Relaxed point defects in Sr4Zr4O11 (Pm)

Each is one defect in a periodic cell, named by the atoms that it adds and removes. Nearby atoms may have rearranged, and its site needn't be the most stable one. Unless it was free, the lattice is the bulk crystal's, which may come from another functional.

One interstitial Ga atom (GaO44Sr16Zr16, net moment 1 μB), relaxed in r2SCAN with the lattice free:
77
Lattice="11.6456 -0.0305 -0.1254 5.7298 8.3124 5.7857 5.7725 -8.3047 5.732" pbc="T T T"
O 8.776 0.076 0.207
O 1.659 1.806 1.393
O 5.73 -0.012 2.249
O 11.161 -0.038 2.439
Zr 11.521 -2.088 2.5
Sr 2.874 -0.128 2.634
Zr 5.754 -2.035 2.679
Sr 8.677 0.112 2.701
Zr 5.771 2.045 2.681
Zr 11.743 2.107 2.787
O 5.854 -4.166 2.911
O 5.693 4.134 3.059
O 7.453 -1.868 3.841
O 13.214 -2.063 3.861
O 4.11 1.763 3.904
O 10.021 2.365 3.99
O 10.273 -2.308 4.14
O 12.963 1.005 4.07
O 12.863 -6.162 4.21
O 7.081 1.637 4.225
Ga 13.147 4.168 4.211
O 10.26 5.977 4.258
O 4.523 -1.871 4.357
Sr 11.56 -4.183 5.33
Zr 14.27 1.974 5.327
Zr 14.274 6.346 5.361
Zr 8.647 -6.317 5.461
Zr 14.51 -6.267 5.542
Zr 14.527 -2.064 5.545
Zr 8.615 -2.007 5.495
Sr 11.594 -0.38 5.47
O 9.136 0.005 5.504
Zr 8.598 2.023 5.533
Sr 17.159 4.265 5.503
Zr 8.578 6.298 5.543
Sr 17.221 -8.175 5.605
Sr 17.365 -4.054 5.586
Sr 17.211 0.078 5.62
O 14.561 -0.104 5.921
Sr 11.052 4.224 5.984
O 15.977 2.338 6.618
O 10.358 -5.975 6.677
O 16.137 -5.898 6.787
O 12.884 -2.432 6.754
O 12.775 6.04 6.785
O 6.926 6.519 6.752
O 7.105 -1.726 6.853
O 15.677 5.84 6.921
O 10.026 -2.312 7.01
O 13.082 2.306 7.035
O 13.221 -5.946 7.142
O 15.872 -2.523 7.051
O 7.233 1.789 7.097
O 9.97 2.308 7.073
O 9.755 5.974 7.278
Sr 8.989 -4.346 7.942
O 11.532 -0.017 7.99
O 18.078 -4.141 8.062
O 17.59 4.144 8.203
O 16.858 0.022 8.254
Sr 8.793 0.056 8.262
Zr 17.239 2.069 8.278
Sr 14.321 4.244 8.349
Sr 14.451 -4.072 8.426
Zr 11.519 -2.08 8.44
Sr 14.379 0.09 8.416
Zr 11.514 2.06 8.449
Zr 17.503 -2.085 8.529
Sr 8.471 4.05 8.462
O 13.232 -1.912 9.574
O 15.611 2.31 9.575
O 18.889 -1 9.666
O 9.915 1.876 9.838
O 10.181 -1.71 9.989
O 12.809 1.636 10.001
Sr 17.34 0.139 11.233
O 14.867 -0.018 11.301
